Relaxed structures from a DFT study of interstitial Mg in Si (Fd-3m)

They can include metastable forms and reference structures, such as a clean host or a free molecule. Learned potentials proposed many of the starting structures, and made any amorphous part.

A periodic cell (MgSi216, charge +1, net moment 1 μB), relaxed in HSE06:
217
Lattice="16.3327 0 0 0 0 16.3327 0 -16.3327 0" pbc="T T T"
Si 0.671 -15.655 0.683
Si 6.125 -15.702 0.68
Si 11.579 -15.655 0.678
Si 3.353 -12.93 0.68
Mg 6.125 -12.93 0.68
Si 8.897 -12.93 0.681
Si 14.291 -12.93 0.68
Si 0.671 -10.205 0.678
Si 6.125 -10.158 0.681
Si 11.579 -10.205 0.683
Si 3.4 -7.476 0.678
Si 8.85 -7.476 0.683
Si 14.291 -7.484 0.68
Si 0.679 -4.763 0.681
Si 6.125 -4.764 0.68
Si 11.571 -4.764 0.68
Si 3.4 -2.051 0.683
Si 8.85 -2.051 0.678
Si 14.291 -2.044 0.681
Si 15.648 -14.292 2.042
Si 12.934 -11.568 2.042
Si 10.233 -8.822 2.033
Si 15.65 -8.843 2.044
Si 2.038 -6.122 2.044
Si 7.487 -6.121 2.042
Si 12.935 -6.12 2.041
Si 4.763 -3.406 2.042
Si 10.212 -3.405 2.044
Si 15.648 -3.407 2.041
Si 2.017 -0.705 2.032
Si 12.933 -0.685 2.044
Si 4.68 -14.375 2.125
Si 10.226 -14.304 2.055
Si 2.024 -11.555 2.055
Si 7.57 -11.485 2.126
Si 4.75 -8.829 2.055
Si 7.499 -0.698 2.055
Si 8.852 -15.657 3.408
Si 14.29 -15.654 3.404
Si 0.671 -12.932 3.405
Si 11.579 -12.928 3.405
Si 3.398 -10.203 3.408
Si 14.292 -10.206 3.404
Si 0.679 -7.484 3.403
Si 6.127 -7.476 3.405
Si 11.581 -7.474 3.409
Si 3.401 -4.765 3.404
Si 8.849 -4.762 3.404
Si 14.291 -4.764 3.404
Si 0.669 -2.053 3.408
Si 6.123 -2.051 3.405
Si 11.571 -2.043 3.403
Si 3.328 -15.727 3.478
Si 6.125 -12.93 3.452
Si 8.922 -10.133 3.478
Si 2.017 -14.282 4.789
Si 7.499 -14.304 4.781
Si 12.933 -14.293 4.768
Si 4.751 -11.555 4.781
Si 10.233 -11.578 4.789
Si 15.65 -11.567 4.768
Si 2.037 -8.842 4.768
Si 7.477 -8.821 4.789
Si 12.934 -8.845 4.766
Si 4.762 -6.122 4.768
Si 10.21 -6.121 4.766
Si 15.652 -6.124 4.765
Si 2.04 -3.406 4.766
Si 7.488 -3.405 4.768
Si 12.931 -3.403 4.765
Si 4.773 -0.705 4.789
Si 10.213 -0.685 4.769
Si 15.649 -0.683 4.766
Si 0.669 -15.658 6.136
Si 6.123 -15.655 6.134
Si 11.571 -15.653 6.126
Si 3.4 -12.932 6.134
Si 8.85 -12.928 6.135
Si 14.291 -12.93 6.127
Si 0.679 -10.208 6.126
Si 6.127 -10.205 6.134
Si 11.581 -10.202 6.137
Si 3.402 -7.484 6.126
Si 8.853 -7.474 6.137
Si 14.293 -7.484 6.126
Si 0.679 -4.765 6.126
Si 6.125 -4.763 6.127
Si 11.571 -4.762 6.126
Si 3.397 -2.053 6.136
Si 8.847 -2.043 6.126
Si 14.29 -2.043 6.126
Si 4.763 -14.292 7.49
Si 10.212 -14.293 7.488
Si 15.648 -14.291 7.49
Si 2.038 -11.567 7.488
Si 7.487 -11.568 7.49
Si 12.935 -11.569 7.49
Si 4.762 -8.843 7.488
Si 10.21 -8.845 7.489
Si 15.652 -8.846 7.486
Si 2.041 -6.124 7.486
Si 7.486 -6.12 7.49
Si 12.931 -6.124 7.486
Si 4.764 -3.407 7.49
Si 10.209 -3.403 7.486
Si 15.652 -3.403 7.486
Si 2.04 -0.682 7.489
Si 7.488 -0.684 7.488
Si 12.931 -0.682 7.486
Si 3.401 -15.654 8.848
Si 8.849 -15.654 8.846
Si 14.291 -15.654 8.847
Si 0.679 -12.93 8.847
Si 6.125 -12.93 8.847
Si 11.571 -12.93 8.847
Si 3.401 -10.206 8.846
Si 8.849 -10.206 8.848
Si 14.291 -10.206 8.847
Si 0.679 -7.484 8.845
Si 6.125 -7.484 8.847
Si 11.571 -7.484 8.848
Si 3.401 -4.764 8.847
Si 8.849 -4.764 8.847
Si 14.291 -4.764 8.847
Si 0.679 -2.043 8.848
Si 6.125 -2.044 8.847
Si 11.571 -2.043 8.845
Si 2.038 -14.293 10.205
Si 7.487 -14.292 10.204
Si 12.935 -14.291 10.203
Si 4.763 -11.568 10.204
Si 10.212 -11.567 10.206
Si 15.648 -11.569 10.203
Si 2.04 -8.845 10.204
Si 7.488 -8.843 10.206
Si 12.931 -8.846 10.207
Si 4.764 -6.12 10.203
Si 10.209 -6.124 10.207
Si 15.652 -6.124 10.207
Si 2.041 -3.403 10.207
Si 7.486 -3.407 10.203
Si 12.931 -3.403 10.207
Si 4.762 -0.684 10.206
Si 10.21 -0.683 10.204
Si 15.652 -0.682 10.207
Si 0.679 -15.652 11.567
Si 6.127 -15.655 11.559
Si 11.581 -15.658 11.557
Si 3.4 -12.928 11.559
Si 8.85 -12.932 11.559
Si 14.291 -12.93 11.567
Si 0.669 -10.202 11.557
Si 6.123 -10.205 11.559
Si 11.571 -10.207 11.568
Si 3.397 -7.474 11.557
Si 8.847 -7.484 11.568
Si 14.29 -7.484 11.567
Si 0.679 -4.762 11.567
Si 6.125 -4.764 11.567
Si 11.571 -4.765 11.567
Si 8.853 -2.053 11.557
Si 3.402 -2.043 11.567
Si 14.293 -2.043 11.567
Si 4.75 -14.304 12.912
Si 10.233 -14.282 12.905
Si 15.65 -14.293 12.926
Si 2.016 -11.578 12.905
Si 7.499 -11.556 12.912
Si 12.932 -11.567 12.926
Si 4.773 -8.822 12.905
Si 10.213 -8.842 12.925
Si 15.649 -8.845 12.928
Si 2.04 -6.121 12.928
Si 7.488 -6.122 12.926
Si 12.931 -6.124 12.929
Si 4.762 -3.405 12.926
Si 10.21 -3.406 12.928
Si 15.652 -3.403 12.929
Si 2.037 -0.685 12.925
Si 7.477 -0.706 12.905
Si 12.934 -0.683 12.928
Si 8.922 -15.728 14.216
Si 6.125 -12.93 14.241
Si 3.327 -10.133 14.216
Si 3.398 -15.657 14.286
Si 14.292 -15.654 14.289
Si 0.671 -12.928 14.288
Si 11.579 -12.932 14.289
Si 8.852 -10.203 14.286
Si 14.29 -10.206 14.289
Si 0.669 -7.474 14.285
Si 6.123 -7.476 14.288
Si 11.571 -7.484 14.291
Si 3.401 -4.762 14.289
Si 8.849 -4.765 14.289
Si 14.291 -4.764 14.289
Si 6.127 -2.051 14.288
Si 11.581 -2.053 14.285
Si 0.679 -2.043 14.291
Si 7.57 -14.375 15.568
Si 2.024 -14.304 15.639
Si 10.226 -11.556 15.639
Si 4.68 -11.485 15.568
Si 7.499 -8.829 15.639
Si 12.932 -8.843 15.65
Si 10.212 -6.122 15.65
Si 4.751 -0.698 15.639
Si 12.934 -14.292 15.652
Si 15.648 -11.568 15.651
Si 2.016 -8.821 15.661
Si 4.763 -6.121 15.652
Si 15.648 -6.12 15.653
Si 2.038 -3.405 15.65
Si 7.487 -3.407 15.651
Si 12.935 -3.407 15.653
Si 10.233 -0.706 15.661
Si 15.65 -0.684 15.65

A periodic cell (MgSi216, charge +2), relaxed in HSE06:
217
Lattice="16.3327 0 0 0 0 16.3327 0 -16.3327 0" pbc="T T T"
Si 6.118 -15.651 0.682
Si 0.698 -15.635 0.698
Si 3.406 -12.926 0.684
Si 8.823 -12.906 0.67
Si 14.308 -12.913 0.698
Si 0.685 -10.205 0.684
Si 6.12 -10.203 0.68
Si 11.568 -10.202 0.682
Si 3.407 -7.491 0.68
Si 8.842 -7.49 0.684
Si 14.292 -7.492 0.682
Si 0.704 -4.788 0.67
Si 6.121 -4.768 0.684
Si 11.551 -4.782 0.698
Si 8.829 -2.059 0.698
Si 3.409 -2.043 0.682
Si 11.484 -15.568 0.765
Si 14.375 -2.126 0.765
Si 4.763 -14.289 2.044
Si 2.044 -11.566 2.043
Si 7.474 -11.557 2.049
Si 12.928 -11.557 2.045
Si 4.764 -8.847 2.045
Si 10.205 -8.846 2.044
Si 15.655 -8.848 2.044
Si 2.053 -6.137 2.049
Si 7.483 -6.128 2.043
Si 12.932 -6.137 2.045
Si 4.764 -3.406 2.044
Si 2.053 -0.683 2.045
Si 7.474 -0.679 2.045
Si 15.661 -14.283 2.05
Si 10.135 -14.218 2.115
Si 15.725 -3.476 2.115
Si 10.199 -3.411 2.05
Si 12.93 -0.681 2.098
Si 8.823 -15.663 3.427
Si 3.406 -15.649 3.407
Si 14.308 -15.635 3.421
Si 0.688 -12.922 3.411
Si 6.121 -12.928 3.405
Si 11.58 -12.906 3.427
Si 3.404 -10.207 3.405
Si 8.844 -10.204 3.405
Si 14.294 -10.205 3.407
Si 0.683 -7.49 3.405
Si 6.123 -7.487 3.405
Si 11.565 -7.49 3.407
Si 3.407 -4.766 3.405
Si 8.839 -4.772 3.411
Si 14.28 -4.788 3.427
Si 11.551 -2.059 3.421
Si 0.704 -2.031 3.427
Si 6.121 -2.045 3.407
Si 2.044 -14.29 4.767
Si 7.474 -14.285 4.776
Si 12.928 -14.288 4.776
Si 4.762 -11.567 4.766
Si 10.201 -11.557 4.776
Si 15.653 -11.566 4.767
Si 2.044 -8.848 4.766
Si 7.483 -8.846 4.766
Si 12.93 -8.847 4.766
Si 4.765 -6.127 4.766
Si 10.206 -6.128 4.767
Si 15.659 -6.137 4.776
Si 2.053 -3.41 4.776
Si 7.483 -3.404 4.767
Si 12.932 -3.406 4.776
Si 4.763 -0.681 4.766
Si 10.205 -0.679 4.776
Si 15.655 -0.683 4.776
Si 6.12 -15.653 6.13
Si 11.567 -15.651 6.131
Si 0.685 -15.649 6.128
Si 3.404 -12.928 6.126
Si 8.844 -12.928 6.129
Si 14.294 -12.926 6.128
Si 0.682 -10.207 6.126
Si 6.124 -10.207 6.126
Si 11.569 -10.203 6.13
Si 3.403 -7.487 6.126
Si 8.845 -7.487 6.126
Si 14.291 -7.491 6.13
Si 0.683 -4.767 6.129
Si 6.123 -4.766 6.126
Si 11.565 -4.768 6.128
Si 3.407 -2.041 6.13
Si 8.842 -2.045 6.129
Si 14.292 -2.043 6.131
Si 4.764 -14.289 7.486
Si 10.205 -14.289 7.487
Si 15.655 -14.289 7.485
Si 2.044 -11.567 7.485
Si 7.483 -11.567 7.487
Si 12.93 -11.567 7.486
Si 4.764 -8.847 7.486
Si 10.205 -8.847 7.486
Si 15.655 -8.847 7.486
Si 2.044 -6.127 7.487
Si 7.483 -6.127 7.485
Si 12.93 -6.127 7.486
Si 4.764 -3.406 7.486
Si 10.205 -3.406 7.485
Si 15.655 -3.406 7.487
Si 2.044 -0.681 7.486
Si 7.483 -0.681 7.486
Si 12.93 -0.681 7.486
Si 3.407 -15.653 8.842
Si 14.292 -15.651 8.841
Si 8.842 -15.649 8.844
Si 0.683 -12.928 8.843
Si 6.123 -12.928 8.846
Si 11.565 -12.926 8.844
Si 3.403 -10.207 8.846
Si 8.845 -10.207 8.846
Si 14.291 -10.203 8.842
Si 0.682 -7.487 8.846
Si 6.124 -7.487 8.846
Si 11.569 -7.491 8.842
Si 3.404 -4.766 8.846
Si 8.844 -4.766 8.843
Si 14.294 -4.768 8.843
Si 0.685 -2.045 8.843
Si 6.12 -2.041 8.842
Si 11.568 -2.043 8.841
Si 2.053 -14.284 10.196
Si 7.483 -14.29 10.205
Si 12.932 -14.288 10.196
Si 4.765 -11.567 10.206
Si 10.206 -11.566 10.205
Si 15.659 -11.557 10.196
Si 2.044 -8.846 10.206
Si 7.483 -8.848 10.206
Si 12.93 -8.847 10.206
Si 4.762 -6.127 10.206
Si 10.201 -6.137 10.196
Si 15.653 -6.128 10.205
Si 2.044 -3.404 10.205
Si 7.474 -3.41 10.196
Si 12.928 -3.406 10.196
Si 4.764 -0.681 10.206
Si 10.205 -0.683 10.196
Si 15.655 -0.679 10.196
Si 0.704 -15.663 11.545
Si 14.28 -12.906 11.545
Si 11.58 -4.788 11.545
Si 8.823 -2.031 11.545
Si 6.121 -15.649 11.565
Si 11.551 -15.635 11.551
Si 3.406 -12.928 11.567
Si 8.839 -12.922 11.561
Si 0.683 -10.204 11.567
Si 6.123 -10.207 11.567
Si 11.565 -10.205 11.565
Si 3.404 -7.487 11.567
Si 8.844 -7.49 11.567
Si 14.294 -7.49 11.565
Si 0.688 -4.772 11.561
Si 6.121 -4.767 11.567
Si 14.309 -2.059 11.551
Si 3.406 -2.045 11.565
Si 4.764 -14.289 12.928
Si 10.199 -14.283 12.922
Si 15.725 -14.218 12.857
Si 2.053 -11.557 12.923
Si 7.483 -11.566 12.929
Si 12.932 -11.557 12.927
Si 4.764 -8.847 12.927
Si 10.205 -8.848 12.928
Si 15.655 -8.846 12.928
Si 2.044 -6.128 12.929
Si 7.474 -6.137 12.923
Si 12.928 -6.137 12.927
Si 10.135 -3.476 12.857
Si 4.763 -3.406 12.928
Si 15.661 -3.411 12.922
Si 2.053 -0.679 12.927
Si 7.474 -0.683 12.927
Si 12.93 -0.681 12.874
Si 14.375 -15.568 14.207
Si 11.484 -2.126 14.207
Si 3.409 -15.651 14.29
Si 8.829 -15.635 14.274
Si 0.704 -12.906 14.302
Si 6.121 -12.926 14.288
Si 11.551 -12.913 14.274
Si 3.407 -10.203 14.292
Si 8.842 -10.205 14.288
Si 14.292 -10.202 14.29
Si 0.685 -7.49 14.288
Si 6.12 -7.491 14.292
Si 11.567 -7.492 14.29
Si 3.406 -4.768 14.288
Si 8.823 -4.788 14.302
Si 14.308 -4.782 14.274
Si 0.698 -2.059 14.274
Si 6.118 -2.043 14.29
Si 2.053 -14.288 15.65
Si 7.474 -14.288 15.655
Si 12.93 -14.235 15.652
Si 4.764 -11.567 15.652
Si 10.205 -11.557 15.654
Si 15.655 -11.557 15.65
Si 2.044 -8.847 15.652
Si 7.483 -8.847 15.652
Si 12.93 -8.847 15.652
Si 4.764 -6.127 15.652
Si 10.205 -6.137 15.65
Si 15.655 -6.137 15.655
Si 12.93 -3.459 15.652
Si 2.053 -3.406 15.654
Si 7.474 -3.406 15.65
Si 4.763 -0.681 15.652
Si 10.152 -0.681 15.652
Mg 12.93 -0.681 15.652
Si 15.708 -0.681 15.652

A periodic cell (MgSi216, charge +2), relaxed in HSE06:
217
Lattice="16.3327 0 0 0 0 16.3327 0 -16.3327 0" pbc="T T T"
Si 0.668 -15.655 0.683
Si 6.125 -15.708 0.68
Si 11.581 -15.656 0.678
Si 3.347 -12.93 0.68
Mg 6.125 -12.93 0.68
Si 8.903 -12.931 0.68
Si 14.291 -12.93 0.68
Si 0.668 -10.205 0.678
Si 6.125 -10.152 0.68
Si 11.581 -10.205 0.683
Si 3.4 -7.474 0.678
Si 8.85 -7.474 0.682
Si 14.291 -7.484 0.68
Si 0.678 -4.764 0.68
Si 6.125 -4.764 0.68
Si 11.571 -4.764 0.68
Si 3.4 -2.054 0.682
Si 8.85 -2.054 0.678
Si 14.291 -2.044 0.68
Si 15.646 -14.293 2.043
Si 12.936 -11.568 2.043
Si 10.232 -8.823 2.03
Si 15.648 -8.843 2.045
Si 2.037 -6.122 2.045
Si 7.487 -6.119 2.043
Si 12.935 -6.12 2.041
Si 4.762 -3.409 2.043
Si 10.212 -3.407 2.045
Si 15.647 -3.408 2.041
Si 2.018 -0.705 2.03
Si 12.934 -0.686 2.045
Si 4.679 -14.376 2.126
Si 10.226 -14.309 2.059
Si 2.024 -11.552 2.059
Si 7.57 -11.485 2.126
Si 4.746 -8.83 2.059
Si 7.503 -0.699 2.059
Si 8.855 -15.661 3.411
Si 14.29 -15.655 3.405
Si 0.668 -12.933 3.406
Si 11.581 -12.928 3.406
Si 3.394 -10.2 3.411
Si 14.292 -10.206 3.405
Si 0.678 -7.483 3.404
Si 6.127 -7.474 3.405
Si 11.581 -7.474 3.409
Si 3.4 -4.765 3.405
Si 8.85 -4.763 3.405
Si 14.291 -4.764 3.405
Si 0.669 -2.054 3.409
Si 6.123 -2.054 3.405
Si 11.572 -2.045 3.404
Si 3.33 -15.726 3.475
Si 6.125 -12.93 3.459
Si 8.92 -10.135 3.475
Si 2.018 -14.28 4.787
Si 7.503 -14.309 4.781
Si 12.934 -14.295 4.768
Si 4.746 -11.552 4.781
Si 10.232 -11.581 4.787
Si 15.649 -11.566 4.768
Si 2.034 -8.839 4.772
Si 7.475 -8.823 4.787
Si 12.934 -8.845 4.766
Si 4.76 -6.122 4.768
Si 10.211 -6.121 4.766
Si 15.651 -6.124 4.766
Si 2.039 -3.407 4.766
Si 7.489 -3.407 4.768
Si 12.931 -3.404 4.766
Si 4.775 -0.705 4.787
Si 10.216 -0.689 4.772
Si 15.648 -0.683 4.766
Si 0.669 -15.659 6.137
Si 6.123 -15.656 6.137
Si 11.572 -15.654 6.128
Si 3.4 -12.933 6.137
Si 8.85 -12.928 6.137
Si 14.291 -12.93 6.127
Si 0.678 -10.207 6.128
Si 6.127 -10.205 6.137
Si 11.581 -10.201 6.137
Si 3.401 -7.483 6.128
Si 8.854 -7.474 6.137
Si 14.292 -7.484 6.127
Si 0.678 -4.765 6.127
Si 6.125 -4.764 6.127
Si 11.571 -4.763 6.127
Si 3.396 -2.054 6.137
Si 8.848 -2.045 6.128
Si 14.29 -2.044 6.127
Si 4.762 -14.293 7.492
Si 10.212 -14.295 7.489
Si 15.647 -14.291 7.491
Si 2.037 -11.566 7.489
Si 7.487 -11.568 7.492
Si 12.935 -11.57 7.49
Si 4.76 -8.843 7.489
Si 10.21 -8.845 7.49
Si 15.651 -8.845 7.487
Si 2.04 -6.124 7.487
Si 7.485 -6.12 7.49
Si 12.931 -6.124 7.487
Si 4.764 -3.408 7.491
Si 10.21 -3.404 7.487
Si 15.651 -3.404 7.487
Si 2.039 -0.683 7.49
Si 7.489 -0.685 7.489
Si 12.931 -0.683 7.487
Si 3.4 -15.655 8.848
Si 8.85 -15.655 8.846
Si 14.291 -15.655 8.847
Si 0.678 -12.93 8.847
Si 6.125 -12.93 8.847
Si 11.571 -12.93 8.847
Si 3.4 -10.206 8.846
Si 8.85 -10.206 8.847
Si 14.291 -10.205 8.847
Si 0.678 -7.484 8.845
Si 6.125 -7.484 8.847
Si 11.571 -7.484 8.848
Si 3.4 -4.764 8.847
Si 8.85 -4.764 8.847
Si 14.291 -4.764 8.847
Si 0.678 -2.044 8.848
Si 6.125 -2.044 8.847
Si 11.571 -2.044 8.846
Si 2.037 -14.295 10.204
Si 7.487 -14.293 10.201
Si 12.935 -14.291 10.203
Si 4.762 -11.568 10.201
Si 10.213 -11.566 10.204
Si 15.647 -11.57 10.203
Si 2.039 -8.845 10.204
Si 7.489 -8.843 10.204
Si 12.931 -8.845 10.206
Si 4.764 -6.12 10.203
Si 10.21 -6.124 10.207
Si 15.651 -6.124 10.207
Si 2.04 -3.404 10.207
Si 7.485 -3.408 10.203
Si 12.931 -3.404 10.207
Si 4.76 -0.685 10.204
Si 10.211 -0.683 10.204
Si 15.651 -0.683 10.207
Si 0.678 -15.654 11.566
Si 6.127 -15.655 11.557
Si 11.581 -15.659 11.557
Si 3.4 -12.928 11.557
Si 8.85 -12.933 11.557
Si 14.291 -12.93 11.567
Si 0.669 -10.201 11.557
Si 6.123 -10.205 11.557
Si 11.572 -10.207 11.566
Si 3.396 -7.474 11.557
Si 8.848 -7.483 11.566
Si 14.29 -7.484 11.566
Si 0.678 -4.763 11.567
Si 6.125 -4.764 11.566
Si 11.571 -4.765 11.567
Si 8.854 -2.054 11.557
Si 3.401 -2.045 11.566
Si 14.292 -2.044 11.567
Si 4.746 -14.309 12.912
Si 10.232 -14.28 12.906
Si 15.649 -14.295 12.925
Si 2.018 -11.58 12.906
Si 7.503 -11.552 12.912
Si 12.933 -11.566 12.925
Si 4.775 -8.823 12.906
Si 10.216 -8.839 12.922
Si 15.648 -8.845 12.927
Si 2.039 -6.121 12.927
Si 7.489 -6.121 12.925
Si 12.931 -6.124 12.928
Si 4.76 -3.407 12.925
Si 10.21 -3.407 12.927
Si 15.651 -3.404 12.928
Si 2.034 -0.689 12.922
Si 7.475 -0.705 12.906
Si 12.934 -0.683 12.927
Si 8.92 -15.726 14.218
Si 6.125 -12.93 14.235
Si 3.33 -10.135 14.218
Si 3.394 -15.661 14.282
Si 14.292 -15.655 14.288
Si 0.668 -12.928 14.288
Si 11.581 -12.933 14.288
Si 8.856 -10.2 14.282
Si 14.29 -10.206 14.288
Si 0.669 -7.474 14.284
Si 6.123 -7.474 14.288
Si 11.572 -7.483 14.29
Si 3.4 -4.763 14.288
Si 8.85 -4.765 14.288
Si 14.291 -4.764 14.288
Si 6.127 -2.054 14.288
Si 11.581 -2.054 14.284
Si 0.678 -2.045 14.29
Si 7.57 -14.376 15.568
Si 2.024 -14.309 15.635
Si 10.226 -11.552 15.635
Si 4.679 -11.485 15.568
Si 7.503 -8.829 15.634
Si 12.934 -8.843 15.649
Si 10.213 -6.121 15.649
Si 2.037 -3.407 15.648
Si 4.746 -0.699 15.634
Si 15.649 -0.685 15.649
Si 12.936 -14.293 15.651
Si 15.646 -11.568 15.651
Si 2.018 -8.823 15.663
Si 4.762 -6.119 15.651
Si 15.647 -6.12 15.652
Si 7.487 -3.409 15.651
Si 12.935 -3.408 15.652
Si 10.232 -0.705 15.663

A periodic cell (MgSi216), relaxed in HSE06:
217
Lattice="16.3327 0 0 0 0 16.3327 0 -16.3327 0" pbc="T T T"
Si 0.673 -15.655 0.682
Si 6.125 -15.698 0.68
Si 11.577 -15.655 0.678
Si 3.357 -12.93 0.68
Mg 6.125 -12.93 0.68
Si 8.893 -12.93 0.68
Si 14.291 -12.93 0.68
Si 0.672 -10.206 0.678
Si 6.125 -10.162 0.68
Si 11.577 -10.206 0.682
Si 3.401 -7.478 0.678
Si 8.849 -7.478 0.682
Si 14.291 -7.485 0.68
Si 0.679 -4.764 0.68
Si 6.125 -4.764 0.68
Si 11.57 -4.764 0.68
Si 3.401 -2.05 0.682
Si 8.849 -2.05 0.678
Si 14.291 -2.043 0.68
Si 15.65 -14.291 2.041
Si 12.932 -11.569 2.041
Si 10.234 -8.821 2.033
Si 15.651 -8.843 2.043
Si 2.038 -6.124 2.043
Si 7.486 -6.123 2.041
Si 12.934 -6.121 2.041
Si 4.764 -3.405 2.041
Si 10.212 -3.404 2.043
Si 15.648 -3.407 2.041
Si 2.015 -0.707 2.033
Si 12.931 -0.685 2.043
Si 4.68 -14.375 2.125
Si 10.226 -14.302 2.052
Si 2.023 -11.559 2.052
Si 7.569 -11.486 2.125
Si 4.754 -8.829 2.052
Si 7.496 -0.699 2.052
Si 8.849 -15.655 3.405
Si 14.29 -15.654 3.404
Si 0.672 -12.932 3.405
Si 6.125 -12.93 3.449
Si 11.577 -12.928 3.405
Si 3.4 -10.206 3.405
Si 14.292 -10.207 3.404
Si 0.68 -7.486 3.402
Si 6.127 -7.478 3.405
Si 11.58 -7.475 3.407
Si 3.402 -4.765 3.404
Si 8.848 -4.763 3.404
Si 14.291 -4.764 3.403
Si 0.669 -2.053 3.407
Si 6.123 -2.05 3.405
Si 11.569 -2.042 3.402
Si 3.326 -15.729 3.479
Si 8.923 -10.132 3.479
Si 2.015 -14.283 4.79
Si 7.496 -14.302 4.782
Si 12.931 -14.293 4.767
Si 4.753 -11.559 4.782
Si 10.234 -11.578 4.79
Si 15.651 -11.568 4.767
Si 2.039 -8.844 4.766
Si 7.477 -8.821 4.79
Si 12.933 -8.845 4.765
Si 4.763 -6.124 4.767
Si 10.21 -6.122 4.765
Si 15.652 -6.125 4.764
Si 2.04 -3.406 4.765
Si 7.487 -3.404 4.767
Si 12.93 -3.403 4.764
Si 4.772 -0.707 4.79
Si 10.211 -0.684 4.766
Si 15.649 -0.683 4.765
Si 0.669 -15.657 6.136
Si 6.123 -15.655 6.133
Si 11.569 -15.652 6.125
Si 3.4 -12.932 6.133
Si 8.849 -12.928 6.133
Si 14.291 -12.93 6.126
Si 0.68 -10.209 6.125
Si 6.127 -10.206 6.133
Si 11.58 -10.203 6.136
Si 3.403 -7.486 6.125
Si 8.852 -7.475 6.136
Si 14.293 -7.486 6.125
Si 0.68 -4.766 6.125
Si 6.125 -4.764 6.126
Si 11.57 -4.762 6.125
Si 3.398 -2.053 6.136
Si 8.846 -2.042 6.125
Si 14.289 -2.043 6.125
Si 4.764 -14.291 7.487
Si 10.212 -14.293 7.487
Si 15.648 -14.291 7.49
Si 2.038 -11.568 7.487
Si 7.486 -11.57 7.487
Si 12.934 -11.57 7.49
Si 4.763 -8.843 7.487
Si 10.21 -8.845 7.489
Si 15.652 -8.847 7.485
Si 2.041 -6.125 7.485
Si 7.485 -6.121 7.49
Si 12.93 -6.125 7.486
Si 4.764 -3.407 7.49
Si 10.208 -3.403 7.485
Si 15.652 -3.403 7.486
Si 2.04 -0.683 7.489
Si 7.487 -0.685 7.487
Si 12.93 -0.681 7.485
Si 3.402 -15.654 8.848
Si 8.848 -15.654 8.845
Si 14.291 -15.654 8.847
Si 0.679 -12.93 8.847
Si 6.125 -12.93 8.847
Si 11.57 -12.93 8.847
Si 3.402 -10.207 8.845
Si 8.848 -10.207 8.848
Si 14.291 -10.207 8.847
Si 0.68 -7.486 8.845
Si 6.125 -7.485 8.847
Si 11.57 -7.485 8.849
Si 3.402 -4.764 8.847
Si 8.848 -4.764 8.847
Si 14.291 -4.764 8.847
Si 0.68 -2.043 8.849
Si 6.125 -2.043 8.847
Si 11.57 -2.043 8.845
Si 2.038 -14.293 10.207
Si 7.486 -14.291 10.206
Si 12.934 -14.291 10.204
Si 4.764 -11.569 10.206
Si 10.212 -11.568 10.207
Si 15.648 -11.57 10.204
Si 2.04 -8.845 10.205
Si 7.487 -8.843 10.207
Si 12.93 -8.847 10.208
Si 4.764 -6.121 10.204
Si 10.208 -6.125 10.208
Si 15.652 -6.125 10.208
Si 2.041 -3.403 10.208
Si 7.485 -3.407 10.204
Si 12.93 -3.403 10.208
Si 4.763 -0.685 10.207
Si 10.21 -0.683 10.205
Si 15.652 -0.681 10.208
Si 0.68 -15.652 11.569
Si 6.127 -15.655 11.561
Si 11.58 -15.657 11.557
Si 3.4 -12.928 11.561
Si 8.849 -12.932 11.561
Si 14.291 -12.93 11.567
Si 0.669 -10.203 11.557
Si 6.123 -10.206 11.561
Si 11.569 -10.209 11.569
Si 3.398 -7.475 11.557
Si 8.846 -7.486 11.569
Si 14.289 -7.486 11.568
Si 0.68 -4.762 11.568
Si 6.125 -4.764 11.567
Si 11.57 -4.766 11.568
Si 8.852 -2.053 11.557
Si 3.403 -2.042 11.569
Si 14.293 -2.043 11.568
Si 4.754 -14.302 12.912
Si 10.234 -14.283 12.904
Si 15.651 -14.293 12.926
Si 2.015 -11.578 12.904
Si 7.496 -11.559 12.912
Si 12.931 -11.568 12.926
Si 4.772 -8.821 12.904
Si 10.211 -8.844 12.927
Si 15.649 -8.845 12.928
Si 2.04 -6.122 12.928
Si 7.487 -6.124 12.926
Si 12.93 -6.125 12.93
Si 4.763 -3.404 12.926
Si 10.21 -3.406 12.928
Si 15.652 -3.403 12.93
Si 2.039 -0.683 12.927
Si 7.477 -0.707 12.904
Si 12.933 -0.683 12.928
Si 8.923 -15.729 14.215
Si 6.125 -12.93 14.245
Si 3.326 -10.132 14.215
Si 3.4 -15.655 14.289
Si 14.292 -15.654 14.29
Si 0.673 -12.928 14.289
Si 11.577 -12.932 14.289
Si 8.849 -10.206 14.289
Si 14.29 -10.207 14.29
Si 0.669 -7.475 14.286
Si 6.123 -7.478 14.289
Si 11.569 -7.486 14.291
Si 3.402 -4.763 14.29
Si 8.848 -4.765 14.29
Si 14.291 -4.764 14.29
Si 11.58 -2.053 14.286
Si 0.68 -2.042 14.291
Si 6.127 -2.05 14.289
Si 7.569 -14.375 15.568
Si 2.024 -14.302 15.642
Si 10.226 -11.559 15.642
Si 4.68 -11.486 15.569
Si 7.496 -8.829 15.642
Si 4.754 -0.699 15.642
Si 12.932 -14.291 15.652
Si 15.65 -11.569 15.652
Si 2.015 -8.821 15.661
Si 12.931 -8.843 15.651
Si 4.764 -6.123 15.652
Si 10.212 -6.124 15.651
Si 15.648 -6.121 15.652
Si 2.038 -3.404 15.651
Si 7.486 -3.405 15.652
Si 12.934 -3.407 15.652
Si 10.234 -0.707 15.661
Si 15.651 -0.685 15.651
